Relaxed structures: Im-3m Mo(110) on Cmcm TiSi2(010)

9 cells of Mo(110) on 5 of TiSi2(010), with [1-12] along [201]; the film is strained by +2.4% and −2.9% in the plane and +0.1% along its normal. The learned potential PET-MAD placed the film on the substrate, for up to three pairs of terminations. DFT then relaxed up to 6 Å on each side of the interface, with the rest of the substrate held and the rest of the film rigid, and the same atoms of each slab alone.

The interface (Mo54Si40Ti20), relaxed in r2SCAN+rVV10:
114
Lattice="-7.0448 3.5634 0 -3.5224 -7.1268 0 0 0 38.4" pbc="T T F"
Si -8.805 -2.675 6.787
Si -5.283 -2.675 6.787
Si -1.76 -2.675 6.787
Si -5.283 0.889 6.787
Si -1.76 0.889 6.787
Ti -7.045 -4.455 7.377
Ti -3.522 -4.455 7.377
Ti -7.045 -0.892 7.377
Ti -3.522 -0.892 7.377
Ti -7.045 2.671 7.377
Si -3.52 -6.234 9.33
Si -7.043 -2.67 9.33
Si -3.52 -2.67 9.33
Si -7.043 0.893 9.33
Si -3.52 0.893 9.33
Si -8.805 -4.452 9.351
Si -5.282 -4.452 9.351
Si -8.805 -0.889 9.351
Si -5.282 -0.889 9.351
Si -1.76 -0.889 9.351
Ti -8.806 -2.672 11.347
Ti -5.284 -2.672 11.347
Ti -1.761 -2.672 11.347
Ti -5.284 0.891 11.347
Ti -1.761 0.891 11.347
Si -7.045 -4.454 11.919
Si -3.522 -4.454 11.919
Si -7.045 -0.891 11.919
Si -3.522 -0.891 11.919
Si -7.045 2.673 11.919
Si -3.522 -6.236 13.495
Si -7.045 -2.673 13.495
Si -3.522 -2.673 13.495
Si -7.045 0.891 13.495
Si -3.522 0.891 13.495
Ti -5.277 -4.452 14.055
Ti -8.801 -0.889 14.069
Ti -5.288 -0.893 14.069
Ti -1.768 -0.893 14.055
Ti -5.284 2.672 14.056
Si -1.761 0.891 16.047
Si -7.034 -4.462 16.051
Si -3.513 -4.462 16.07
Si -8.773 -2.68 16.052
Si -5.264 -2.681 16.068
Si -1.779 -2.665 16.068
Si -7.044 -0.891 16.087
Si -3.531 -0.883 16.072
Si -5.316 0.898 16.052
Si -7.056 2.68 16.051
Ti -3.454 -6.255 17.974
Ti -6.962 -2.729 18.046
Ti -7.125 0.946 18.047
Ti -3.591 0.912 17.977
Ti -3.52 -2.674 18.073
Si -5.288 2.673 18.552
Si -5.132 -4.564 18.709
Si -1.911 -0.78 18.71
Si -8.72 -0.951 18.759
Si -5.363 -0.834 18.759
Mo -3.249 -4.83 20.64
Mo -8.295 -3.181 20.639
Mo -5.132 -2.826 20.614
Mo -1.901 -2.527 20.613
Mo -3.785 -0.525 20.64
Mo -5.78 1.387 20.638
Mo -6.336 -5.215 20.728
Mo -7.04 -0.896 20.674
Mo -0.693 -0.143 20.724
Mo -4.706 -5.037 22.864
Mo -9.778 -3.472 22.867
Mo -6.659 -3.057 22.878
Mo -3.516 -2.677 22.869
Mo -8.62 -1.083 22.878
Mo -5.458 -0.709 22.879
Mo -2.326 -0.32 22.865
Mo -7.417 1.265 22.878
Mo -4.298 1.678 22.868
Mo -6.252 -5.252 25.093
Mo -3.125 -4.86 25.092
Mo -8.216 -3.273 25.089
Mo -5.079 -2.879 25.091
Mo -1.952 -2.477 25.091
Mo -7.038 -0.896 25.097
Mo -3.906 -0.496 25.092
Mo -0.779 -0.103 25.093
Mo -5.86 1.482 25.089
Mo -4.689 -5.053 27.32
Mo -9.777 -3.469 27.32
Mo -6.646 -3.074 27.32
Mo -3.515 -2.678 27.32
Mo -8.603 -1.094 27.32
Mo -5.472 -0.698 27.32
Mo -2.341 -0.302 27.32
Mo -7.429 1.282 27.32
Mo -4.298 1.678 27.32
Mo -6.252 -5.252 29.545
Mo -3.121 -4.856 29.545
Mo -8.209 -3.272 29.545
Mo -5.078 -2.876 29.545
Mo -1.947 -2.48 29.545
Mo -7.035 -0.896 29.545
Mo -3.904 -0.5 29.545
Mo -0.773 -0.104 29.545
Mo -5.861 1.479 29.545
Mo -4.685 -5.056 31.675
Mo -9.772 -3.472 31.675
Mo -6.641 -3.076 31.675
Mo -3.51 -2.68 31.675
Mo -8.598 -1.097 31.675
Mo -5.467 -0.701 31.675
Mo -2.336 -0.305 31.675
Mo -7.424 1.279 31.675
Mo -4.293 1.675 31.675

The strained slab of Im-3m Mo(110) alone (Mo54), relaxed in r2SCAN+rVV10:
54
Lattice="-7.0448 3.5634 0 -3.5224 -7.1268 0 0 0 24" pbc="T T F"
Mo -6.254 -5.257 6.527
Mo -3.123 -4.861 6.527
Mo -8.211 -3.278 6.527
Mo -5.08 -2.882 6.527
Mo -1.949 -2.486 6.527
Mo -7.037 -0.902 6.527
Mo -3.906 -0.506 6.527
Mo -0.775 -0.11 6.527
Mo -5.863 1.474 6.527
Mo -4.689 -5.06 8.643
Mo -9.777 -3.476 8.643
Mo -6.646 -3.08 8.643
Mo -3.515 -2.684 8.643
Mo -8.603 -1.1 8.643
Mo -5.472 -0.704 8.643
Mo -2.341 -0.309 8.643
Mo -7.429 1.275 8.643
Mo -4.298 1.671 8.643
Mo -6.255 -5.257 10.884
Mo -3.124 -4.861 10.884
Mo -8.212 -3.278 10.884
Mo -5.081 -2.882 10.884
Mo -1.95 -2.486 10.884
Mo -7.037 -0.902 10.884
Mo -3.906 -0.506 10.884
Mo -0.775 -0.11 10.884
Mo -5.863 1.474 10.884
Mo -4.69 -5.059 13.107
Mo -9.778 -3.475 13.107
Mo -6.647 -3.079 13.107
Mo -3.516 -2.683 13.107
Mo -8.604 -1.099 13.107
Mo -5.473 -0.704 13.107
Mo -2.342 -0.308 13.107
Mo -7.43 1.276 13.107
Mo -4.298 1.672 13.107
Mo -6.252 -5.257 15.332
Mo -3.121 -4.861 15.332
Mo -8.209 -3.277 15.332
Mo -5.078 -2.881 15.332
Mo -1.947 -2.485 15.332
Mo -7.035 -0.902 15.332
Mo -3.904 -0.506 15.332
Mo -0.773 -0.11 15.332
Mo -5.861 1.474 15.332
Mo -4.685 -5.061 17.463
Mo -9.773 -3.478 17.463
Mo -6.642 -3.082 17.463
Mo -3.511 -2.686 17.463
Mo -8.599 -1.102 17.463
Mo -5.468 -0.706 17.463
Mo -2.337 -0.31 17.463
Mo -7.425 1.274 17.463
Mo -4.294 1.669 17.463

The interface (Mo54Si40Ti20), relaxed in r2SCAN+rVV10:
114
Lattice="-7.0448 3.5634 0 -3.5224 -7.1268 0 0 0 38.4" pbc="T T F"
Ti -3.526 -6.236 7.012
Ti -7.048 -2.673 7.012
Ti -3.526 -2.673 7.012
Ti -7.048 0.891 7.012
Ti -3.526 0.891 7.012
Si -5.287 -4.454 7.195
Si -8.809 -0.89 7.195
Si -5.287 -0.89 7.195
Si -1.764 -0.89 7.195
Si -5.287 2.673 7.195
Si -8.807 -2.674 8.923
Si -5.284 -2.674 8.923
Si -1.762 -2.674 8.923
Si -5.284 0.889 8.923
Si -1.762 0.889 8.923
Ti -7.044 -4.457 9.592
Ti -3.522 -4.457 9.592
Ti -7.044 -0.893 9.592
Ti -3.522 -0.893 9.592
Ti -7.044 2.67 9.592
Si -3.522 -6.236 11.545
Si -7.045 -2.673 11.545
Si -3.522 -2.673 11.545
Si -7.045 0.891 11.545
Si -3.522 0.891 11.545
Si -5.284 -4.454 11.552
Si -8.806 -0.891 11.552
Si -5.284 -0.891 11.552
Si -1.761 -0.891 11.552
Si -5.284 2.673 11.552
Ti -8.806 -2.673 13.532
Ti -5.284 -2.673 13.532
Ti -1.761 -2.673 13.532
Ti -5.284 0.891 13.532
Ti -1.761 0.891 13.532
Si -7.044 -4.453 14.084
Si -3.52 -4.451 14.09
Si -7.047 -0.893 14.091
Si -3.524 -0.892 14.085
Si -7.045 2.672 14.076
Si -3.502 -6.24 15.664
Si -7.035 -2.675 15.681
Si -3.531 -2.67 15.682
Si -7.067 0.895 15.666
Si -3.525 0.891 15.668
Ti -1.761 -0.874 16.234
Ti -5.285 2.659 16.231
Ti -5.273 -4.487 16.29
Ti -8.805 -0.893 16.323
Ti -5.296 -0.859 16.299
Si -7.02 -4.486 18.229
Si -3.552 -0.859 18.246
Si -7.048 2.676 18.151
Si -8.722 -2.741 18.271
Si -5.279 -2.678 18.267
Si -1.845 -2.608 18.268
Si -5.333 0.939 18.287
Si -1.727 0.852 18.285
Si -3.495 -4.481 18.363
Si -7.071 -0.868 18.369
Mo -6.895 -2.871 20.236
Mo -3.646 -2.514 20.231
Mo -10.065 -3.25 20.383
Mo -8.793 -0.915 20.44
Mo -7.499 1.416 20.357
Mo -4.89 -4.894 20.505
Mo -5.63 -0.501 20.498
Mo -2.558 -0.102 20.519
Mo -4.438 1.837 20.514
Mo -3.31 -4.655 22.614
Mo -8.398 -3.089 22.628
Mo -5.264 -2.696 22.622
Mo -2.127 -2.304 22.625
Mo -7.216 -0.735 22.607
Mo -6.444 -5.039 22.664
Mo -4.083 -0.353 22.66
Mo -0.95 0.054 22.658
Mo -6.054 1.678 22.655
Mo -4.873 -4.875 24.858
Mo -9.953 -3.278 24.852
Mo -6.827 -2.885 24.855
Mo -3.699 -2.505 24.854
Mo -8.786 -0.914 24.853
Mo -5.654 -0.518 24.858
Mo -2.518 -0.12 24.852
Mo -7.618 1.449 24.852
Mo -4.486 1.854 24.852
Mo -6.437 -5.072 27.08
Mo -3.306 -4.676 27.08
Mo -8.394 -3.092 27.08
Mo -5.263 -2.696 27.08
Mo -2.132 -2.3 27.08
Mo -7.22 -0.716 27.08
Mo -4.089 -0.321 27.08
Mo -0.958 0.075 27.08
Mo -6.046 1.659 27.08
Mo -4.869 -4.874 29.305
Mo -9.957 -3.29 29.305
Mo -6.825 -2.894 29.305
Mo -3.695 -2.499 29.305
Mo -8.782 -0.915 29.305
Mo -5.651 -0.519 29.305
Mo -2.52 -0.123 29.305
Mo -7.608 1.461 29.305
Mo -4.477 1.857 29.305
Mo -6.432 -5.074 31.435
Mo -3.301 -4.679 31.435
Mo -8.389 -3.095 31.435
Mo -5.258 -2.699 31.435
Mo -2.127 -2.303 31.435
Mo -7.215 -0.719 31.435
Mo -4.084 -0.323 31.435
Mo -0.953 0.073 31.435
Mo -6.041 1.656 31.435

The interface (Mo54Si40Ti20), relaxed in r2SCAN+rVV10:
114
Lattice="-7.0448 3.5634 0 -3.5224 -7.1268 0 0 0 38.4" pbc="T T F"
Si -3.527 -6.234 6.935
Si -7.049 -2.671 6.935
Si -3.527 -2.671 6.935
Si -7.049 0.892 6.935
Si -3.527 0.892 6.935
Si -8.808 -4.448 6.951
Si -5.286 -4.448 6.951
Si -8.808 -0.885 6.951
Si -5.286 -0.885 6.951
Si -1.763 -0.885 6.951
Ti -8.809 -2.671 8.965
Ti -5.286 -2.671 8.965
Ti -1.764 -2.672 8.965
Ti -5.286 0.892 8.965
Ti -1.764 0.892 8.965
Si -7.048 -4.452 9.452
Si -3.525 -4.452 9.452
Si -7.048 -0.889 9.452
Si -3.525 -0.889 9.452
Si -7.048 2.674 9.452
Si -3.523 -6.236 11.069
Si -7.045 -2.673 11.069
Si -3.523 -2.673 11.069
Si -7.045 0.89 11.069
Si -3.523 0.89 11.069
Ti -5.284 -4.454 11.689
Ti -8.806 -0.891 11.689
Ti -5.284 -0.891 11.689
Ti -1.761 -0.891 11.689
Ti -5.284 2.673 11.689
Si -7.045 -4.454 13.699
Si -3.524 -4.456 13.691
Si -8.808 -2.671 13.684
Si -5.287 -2.668 13.677
Si -1.761 -2.673 13.673
Si -7.045 -0.894 13.683
Si -3.522 -0.888 13.683
Si -5.28 0.886 13.676
Si -1.76 0.89 13.683
Si -7.044 2.675 13.691
Ti -3.546 -2.662 15.595
Ti -7.024 0.88 15.594
Ti -3.522 -6.236 15.695
Ti -7.082 -2.663 15.654
Ti -3.485 0.881 15.651
Si -5.283 -4.349 16.361
Si -1.78 -1.02 16.37
Si -5.283 -0.888 16.415
Si -8.788 -0.761 16.37
Si -5.286 2.562 16.365
Si -5.314 -6.214 17.893
Si -8.779 -2.697 17.892
Ti -7.046 -4.456 18.302
Ti -3.444 -4.505 18.252
Ti -7.016 -0.936 18.307
Ti -3.55 -0.848 18.309
Ti -7.127 2.722 18.254
Si -5.183 -2.722 18.442
Si -5.387 0.94 18.465
Si -1.76 -2.676 18.588
Mo -4.59 -5.28 20.512
Mo -9.489 -3.661 20.513
Mo -8.477 -1.248 20.531
Mo -2.083 -0.561 20.533
Mo -6.442 -3.232 20.633
Mo -3.375 -2.888 20.587
Mo -5.279 -0.902 20.556
Mo -7.184 1.08 20.588
Mo -4.111 1.428 20.639
Mo -2.926 -5.067 22.741
Mo -0.587 -0.305 22.742
Mo -6.038 -5.471 22.766
Mo -8.041 -3.465 22.765
Mo -4.907 -3.084 22.79
Mo -1.757 -2.686 22.788
Mo -6.854 -1.087 22.787
Mo -3.705 -0.722 22.789
Mo -5.651 1.275 22.791
Mo -4.498 -5.261 24.993
Mo -9.583 -3.675 24.993
Mo -6.456 -3.281 24.996
Mo -3.324 -2.889 24.997
Mo -8.415 -1.304 24.997
Mo -5.279 -0.905 25
Mo -2.143 -0.505 24.997
Mo -7.236 1.079 24.997
Mo -4.103 1.472 24.997
Mo -6.062 -5.458 27.22
Mo -2.931 -5.062 27.22
Mo -8.019 -3.479 27.22
Mo -4.888 -3.083 27.22
Mo -1.757 -2.687 27.22
Mo -6.845 -1.103 27.22
Mo -3.714 -0.707 27.22
Mo -0.583 -0.311 27.22
Mo -5.671 1.273 27.22
Mo -4.494 -5.261 29.445
Mo -9.582 -3.677 29.445
Mo -6.451 -3.281 29.445
Mo -3.32 -2.885 29.445
Mo -8.408 -1.301 29.445
Mo -5.277 -0.905 29.445
Mo -2.146 -0.509 29.445
Mo -7.233 1.074 29.445
Mo -4.102 1.47 29.445
Mo -6.057 -5.461 31.575
Mo -2.926 -5.065 31.575
Mo -8.014 -3.481 31.575
Mo -4.883 -3.085 31.575
Mo -1.752 -2.689 31.575
Mo -6.84 -1.106 31.575
Mo -3.709 -0.71 31.575
Mo -0.578 -0.314 31.575
Mo -5.666 1.27 31.575
